Relaxed crystal structures

Bi3In4S10 (P-1), relaxed in r2SCAN+rVV10:
{"group": "P-1", "cell": {"a": 7.664, "b": 11.602, "c": 17.756, "alpha": 82.04, "beta": 89.96, "gamma": 89.97}, "sites": [["Bi", "2i", 0.0776, 0.2499, 0.1168], ["Bi", "2i", 0.1241, 0.4386, 0.8157], ["Bi", "2i", 0.1272, 0.3084, 0.3646], ["Bi", "2i", 0.3287, 0.7489, 0.8833], ["Bi", "2i", 0.375, 0.5438, 0.1869], ["Bi", "2i", 0.3765, 0.6908, 0.6355], ["In", "2i", 0.1255, 0.0861, 0.7621], ["In", "2i", 0.1249, 0.4035, 0.5805], ["In", "2i", 0.1246, 0.9568, 0.4152], ["In", "2i", 0.1287, 0.8759, 0.0602], ["In", "2i", 0.3744, 0.0436, 0.5843], ["In", "2i", 0.375, 0.5985, 0.4192], ["In", "2i", 0.3758, 0.92, 0.2369], ["In", "2i", 0.3788, 0.1274, 0.9448], ["S", "2i", 0.1204, 0.2633, 0.9698], ["S", "2i", 0.1205, 0.4821, 0.0981], ["S", "2i", 0.122, 0.0503, 0.2717], ["S", "2i", 0.1243, 0.6658, 0.7429], ["S", "2i", 0.1252, 0.1851, 0.619], ["S", "2i", 0.125, 0.6189, 0.5233], ["S", "2i", 0.1253, 0.8961, 0.5608], ["S", "2i", 0.1263, 0.7817, 0.1985], ["S", "2i", 0.1256, 0.9784, 0.9134], ["S", "2i", 0.127, 0.5435, 0.329], ["S", "2i", 0.3692, 0.5164, 0.9015], ["S", "2i", 0.3706, 0.732, 0.0296], ["S", "2i", 0.3719, 0.9505, 0.7282], ["S", "2i", 0.3753, 0.1039, 0.4385], ["S", "2i", 0.3754, 0.2187, 0.8052], ["S", "2i", 0.3754, 0.3222, 0.2542], ["S", "2i", 0.3753, 0.382, 0.477], ["S", "2i", 0.3764, 0.0206, 0.0867], ["S", "2i", 0.3764, 0.4559, 0.6714], ["S", "2i", 0.3756, 0.8173, 0.38]]}

Bi3InS6 (R3m), relaxed in r2SCAN+rVV10:
{"group": "R3m", "cell": {"a": 3.96, "c": 55.661}, "sites": [["Bi", "3a", 0, 0, 0], ["Bi", "3a", 0, 0, 0.1031], ["Bi", "3a", 0, 0, 0.5041], ["In", "3a", 0, 0, 0.6022], ["S", "3a", 0, 0, 0.197], ["S", "3a", 0, 0, 0.2993], ["S", "3a", 0, 0, 0.41], ["S", "3a", 0, 0, 0.6927], ["S", "3a", 0, 0, 0.8034], ["S", "3a", 0, 0, 0.915]]}

Ca2In2S5 (P-3m1), relaxed in r2SCAN+rVV10:
{"group": "P-3m1", "cell": {"a": 4.014, "c": 16.074}, "sites": [["Ca", "2d", "1/3", "2/3", 0.1024], ["In", "2d", "1/3", "2/3", 0.6567], ["S", "1a", 0, 0, 0], ["S", "2d", "1/3", "2/3", 0.4081], ["S", "2d", "1/3", "2/3", 0.8041]]}

Mg2In2S5 (P-3m1), relaxed in r2SCAN+rVV10:
{"group": "P-3m1", "cell": {"a": 3.844, "c": 15.646}, "sites": [["Mg", "2d", "1/3", "2/3", 0.0952], ["In", "2d", "1/3", "2/3", 0.6711], ["S", "1a", 0, 0, 0], ["S", "2d", "1/3", "2/3", 0.4025], ["S", "2d", "1/3", "2/3", 0.8229]]}

Bi3SbS6 (P21/m), relaxed in r2SCAN+rVV10:
{"group": "P2_1/m", "cell": {"a": 11.704, "b": 3.963, "c": 11.736, "beta": 107.53}, "sites": [["Bi", "2e", 0.0379, 0.25, 0.335], ["Bi", "2e", 0.4245, 0.25, 0.8485], ["Bi", "2e", 0.6555, 0.25, 0.571], ["Sb", "2e", 0.8138, 0.25, 0.0152], ["S", "2e", 0.0436, 0.25, 0.8898], ["S", "2e", 0.2293, 0.25, 0.2636], ["S", "2e", 0.3933, 0.25, 0.0678], ["S", "2e", 0.4298, 0.25, 0.6042], ["S", "2e", 0.7494, 0.25, 0.2005], ["S", "2e", 0.8746, 0.25, 0.5114]]}

Bi3SbS6 (P21/m), relaxed in r2SCAN+rVV10:
{"group": "P2_1/m", "cell": {"a": 11.444, "b": 3.941, "c": 11.109, "beta": 90.52}, "sites": [["Sb", "2e", 0.5332, 0.25, 0.1779], ["Bi", "2e", 0.016, 0.25, 0.3243], ["Bi", "2e", 0.3431, 0.25, 0.5219], ["Bi", "2e", 0.8397, 0.25, 0.9636], ["S", "2e", 0.378, 0.25, 0.939], ["S", "2e", 0.877, 0.25, 0.5551], ["S", "2e", 0.7126, 0.25, 0.3102], ["S", "2e", 0.2142, 0.25, 0.1964], ["S", "2e", 0.5477, 0.25, 0.6287], ["S", "2e", 0.0483, 0.25, 0.8718]]}

Bi3InS6 (P21/m), relaxed in r2SCAN+rVV10:
{"group": "P2_1/m", "cell": {"a": 11.646, "b": 3.878, "c": 11.058, "beta": 88.33}, "sites": [["Bi", "2e", 0.5076, 0.25, 0.1766], ["Bi", "2e", 0.0195, 0.25, 0.3329], ["In", "2e", 0.3727, 0.25, 0.5443], ["Bi", "2e", 0.8444, 0.25, 0.9706], ["S", "2e", 0.3826, 0.25, 0.9399], ["S", "2e", 0.8736, 0.25, 0.5529], ["S", "2e", 0.697, 0.25, 0.3188], ["S", "2e", 0.2136, 0.25, 0.1882], ["S", "2e", 0.5801, 0.25, 0.6165], ["S", "2e", 0.0474, 0.25, 0.8677]]}

Bi3InS6 (P21/m), relaxed in r2SCAN+rVV10:
{"group": "P2_1/m", "cell": {"a": 11.768, "b": 3.949, "c": 10.824, "beta": 87.61}, "sites": [["Bi", "2e", 0.5102, 0.25, 0.1875], ["Bi", "2e", 0.9448, 0.25, 0.6765], ["In", "2e", 0.3609, 0.25, 0.5371], ["Bi", "2e", 0.1534, 0.25, 0.0042], ["S", "2e", 0.3918, 0.25, 0.9411], ["S", "2e", 0.1446, 0.25, 0.4584], ["S", "2e", 0.6965, 0.25, 0.3176], ["S", "2e", 0.7717, 0.25, 0.8418], ["S", "2e", 0.5692, 0.25, 0.617], ["S", "2e", 0.9609, 0.25, 0.1485]]}
